Relaxed point defects in CdMgCa3O5 (I4mm)

Each is one defect in a periodic cell, named by the atoms that it adds and removes. Nearby atoms may have rearranged, and its site needn't be the most stable one. Unless it was free, the lattice is the bulk crystal's, which may come from another functional.

Na in place of one Ca atom (Ca26Cd9Mg9NaO45, charge +1), loosely relaxed in r2SCAN:
90
Lattice="9.9655 0 0 0 9.9655 0 4.9827 4.9827 11.6367" pbc="T T T"
Cd 6.636 3.343 0.022
Cd 3.343 6.636 0.023
Na 5.132 5.132 2.211
Ca 1.613 1.613 2.343
Ca 8.331 1.663 2.299
Ca 8.289 4.995 2.315
Ca 1.663 8.331 2.3
Ca 4.995 8.29 2.315
Ca 8.342 8.341 2.28
Ca 5.018 1.723 2.368
O 6.713 3.284 2.437
O 10.027 3.329 2.436
Ca 1.722 5.019 2.367
O 9.993 6.648 2.399
O 3.284 6.713 2.436
O 3.329 10.028 2.436
O 6.648 9.994 2.398
O 6.722 6.721 2.453
O 9.992 9.993 2.467
O 3.701 3.704 3.067
O 4.454 4.457 4.212
Mg 6.747 3.161 4.519
Mg 3.166 6.747 4.519
Mg 6.865 6.872 4.527
Mg 9.936 3.399 4.581
O 8.274 5.02 4.55
O 11.419 5.019 4.595
Mg 9.983 6.598 4.576
O 5.032 8.265 4.55
O 8.341 8.337 4.553
O 11.644 8.284 4.557
Mg 3.388 9.944 4.581
Mg 9.915 9.924 4.59
Mg 6.596 9.984 4.575
O 5.025 11.418 4.595
O 8.289 11.635 4.556
O 11.667 11.658 4.587
Mg 3.097 3.108 4.837
O 6.6 3.321 6.623
O 3.323 6.599 6.625
O 6.611 6.609 6.623
O 9.943 3.311 6.738
Ca 4.945 4.945 6.702
O 3.312 9.942 6.738
O 9.947 9.947 6.714
O 3.279 3.279 6.808
Ca 8.274 4.976 6.78
Ca 11.583 4.988 6.823
O 9.943 6.645 6.761
Ca 4.976 8.275 6.779
Ca 8.301 8.301 6.808
Ca 11.619 8.292 6.797
O 6.646 9.943 6.761
Ca 4.987 11.583 6.821
Ca 8.291 11.62 6.799
Ca 11.572 11.573 6.853
O 4.982 4.982 9.095
O 8.288 4.985 9.201
O 11.615 4.987 9.226
Ca 6.63 6.63 9.214
Ca 9.964 6.635 9.229
Ca 13.281 6.639 9.227
O 4.985 8.288 9.201
O 8.294 8.294 9.164
O 11.624 8.293 9.205
Ca 13.285 9.949 9.243
Ca 6.634 9.965 9.228
Ca 9.968 9.969 9.235
O 4.987 11.616 9.225
O 8.292 11.625 9.206
O 11.618 11.618 9.226
Ca 6.639 13.281 9.229
Ca 9.949 13.285 9.243
Ca 13.277 13.277 9.234
Cd 8.333 8.333 11.45
Cd 4.99 4.99 11.554
Cd 8.316 4.99 11.623
Cd 11.619 4.995 11.622
O 13.317 6.63 11.568
O 6.681 6.681 11.614
O 9.92 6.7 11.627
Cd 4.99 8.316 11.622
O 6.699 9.92 11.626
O 9.957 9.957 11.565
O 13.296 9.965 11.587
Cd 4.994 11.619 11.622
Cd 11.628 11.629 11.635
O 6.629 13.318 11.568
O 9.965 13.297 11.587
O 13.308 13.308 11.572

Na in place of one Ca atom (Ca26Cd9Mg9NaO45, atomic moments summing to 0.9 μB), loosely relaxed in r2SCAN:
90
Lattice="9.9655 0 0 0 9.9655 0 4.9827 4.9827 11.6367" pbc="T T T"
Ca 1.672 1.677 2.302
Ca 8.289 1.669 2.31
O 6.637 3.322 2.342
Ca 4.98 4.984 2.276
Ca 1.676 8.296 2.309
Ca 8.292 8.289 2.305
O 9.966 9.966 2.263
Ca 4.979 1.653 2.367
O 3.322 3.326 2.362
Ca 1.653 4.985 2.371
Ca 8.311 4.983 2.37
O 3.324 6.644 2.36
O 6.642 6.638 2.361
Ca 4.982 8.309 2.37
O 9.962 3.31 2.522
O 9.967 6.658 2.53
O 3.309 9.968 2.529
O 6.654 9.963 2.526
O 4.971 1.988 4.565
Mg 9.952 3.023 4.58
Mg 3.467 3.477 4.63
O 1.991 4.992 4.566
O 4.982 4.977 4.564
O 7.962 4.956 4.566
Mg 3.502 6.469 4.641
Mg 6.487 6.482 4.636
Mg 9.981 6.961 4.58
O 5.002 7.973 4.566
O 8.446 8.436 4.566
O 11.477 8.465 4.567
Mg 6.943 9.947 4.58
Mg 3.016 9.99 4.581
Mg 9.963 9.968 4.608
O 8.457 11.468 4.565
O 11.488 11.503 4.565
Mg 6.46 3.491 4.652
O 9.97 6.652 6.65
O 9.961 3.315 6.654
O 3.313 9.967 6.652
O 6.652 9.964 6.652
O 3.285 3.287 6.781
O 6.668 3.288 6.776
Ca 8.281 4.984 6.756
Ca 11.649 4.981 6.755
O 3.293 6.677 6.769
O 6.681 6.676 6.778
Ca 4.987 8.283 6.756
Ca 8.302 8.299 6.819
Ca 11.632 8.306 6.815
O 9.966 9.966 6.838
Ca 4.977 11.647 6.757
Ca 8.298 11.628 6.815
Ca 11.626 11.633 6.821
Na 4.978 4.981 6.872
O 8.314 4.982 9.187
O 11.613 4.983 9.187
Ca 6.631 6.632 9.183
Ca 9.963 6.639 9.234
Ca 13.301 6.628 9.184
O 4.98 8.314 9.187
O 8.303 8.303 9.215
O 11.63 8.3 9.22
Ca 6.639 9.963 9.235
Ca 9.963 9.966 9.231
Ca 13.292 9.967 9.235
O 4.984 11.616 9.188
O 8.298 11.628 9.218
O 11.626 11.627 9.217
Ca 6.63 13.302 9.184
Ca 9.962 13.29 9.233
Ca 13.297 13.299 9.184
O 4.982 4.982 9.321
Cd 4.982 4.982 11.598
Cd 8.299 4.989 11.583
Cd 11.628 4.975 11.583
O 9.97 6.61 11.593
O 6.658 6.66 11.578
O 13.273 6.655 11.579
Cd 4.988 8.302 11.587
Cd 8.302 8.302 11.613
Cd 11.625 8.304 11.609
O 6.613 9.976 11.594
O 9.962 9.966 11.567
O 13.32 9.958 11.594
Cd 4.976 11.63 11.584
Cd 8.304 11.628 11.612
Cd 11.629 11.627 11.615
O 6.657 13.274 11.58
O 9.956 13.317 11.594
O 13.271 13.272 11.579

Na in place of one Ca atom (Ca26Cd9Mg9NaO45, charge -1), relaxed in r2SCAN:
90
Lattice="9.9655 0 0 0 9.9655 0 4.9827 4.9827 11.6367" pbc="T T T"
Ca 1.67 1.673 2.306
Ca 8.298 1.675 2.302
Ca 4.985 4.981 2.278
Ca 1.668 8.297 2.307
Ca 8.293 8.302 2.31
O 9.965 9.972 2.292
Ca 4.983 1.655 2.364
O 3.328 3.321 2.367
O 6.643 3.325 2.353
Ca 1.658 4.984 2.37
Ca 8.31 4.987 2.366
O 3.322 6.639 2.367
O 6.643 6.642 2.366
Ca 4.981 8.308 2.375
O 9.966 3.315 2.513
O 9.965 6.659 2.526
O 3.309 9.966 2.527
O 6.654 9.97 2.518
O 5.016 1.957 4.562
Mg 9.967 3.053 4.582
Mg 3.491 3.476 4.637
Mg 6.495 3.473 4.639
O 1.982 4.962 4.562
O 4.989 4.969 4.561
O 7.998 4.972 4.562
Mg 3.494 6.464 4.638
Mg 6.477 6.474 4.637
Mg 9.956 6.956 4.582
O 4.978 7.964 4.562
O 8.445 8.461 4.564
O 11.475 8.456 4.563
Mg 3.014 9.963 4.583
Mg 6.926 10.001 4.582
Mg 9.961 9.976 4.587
O 8.436 11.507 4.563
O 11.489 11.494 4.562
O 9.968 3.318 6.662
O 9.964 6.656 6.651
Ca 4.984 8.278 6.748
O 3.312 9.964 6.652
O 6.652 9.97 6.659
O 3.293 3.284 6.772
O 6.681 3.288 6.781
Ca 8.279 4.986 6.755
Ca 11.655 4.984 6.751
O 3.288 6.675 6.773
O 6.68 6.676 6.771
Ca 8.296 8.307 6.811
Ca 11.63 8.3 6.813
O 9.966 9.969 6.84
Ca 8.305 11.635 6.818
Ca 11.629 11.633 6.813
Ca 4.984 11.652 6.757
Na 4.986 4.976 6.87
O 8.316 4.986 9.19
O 11.615 4.984 9.188
Ca 6.624 6.628 9.171
Ca 9.966 6.643 9.221
Ca 13.306 6.627 9.172
O 4.982 8.318 9.187
O 8.302 8.303 9.214
O 11.629 8.303 9.212
Ca 6.641 9.966 9.223
Ca 9.965 9.968 9.224
Ca 13.29 9.967 9.222
O 4.983 11.615 9.191
O 8.302 11.63 9.216
O 11.629 11.63 9.214
Ca 6.627 13.305 9.175
Ca 9.965 13.292 9.225
Ca 13.304 13.305 9.173
O 4.983 4.983 9.295
Cd 4.983 4.984 11.595
Cd 8.297 4.984 11.579
Cd 11.633 4.984 11.58
O 9.965 6.611 11.587
O 6.662 6.662 11.576
O 13.272 6.662 11.574
Cd 4.984 8.3 11.58
Cd 8.304 8.305 11.609
Cd 11.629 8.306 11.607
O 6.611 9.968 11.591
O 9.965 9.967 11.567
O 13.322 9.969 11.588
Cd 4.983 11.636 11.58
Cd 8.304 11.629 11.611
Cd 11.627 11.629 11.611
O 6.66 13.272 11.579
O 9.965 13.322 11.594
O 13.27 13.272 11.578
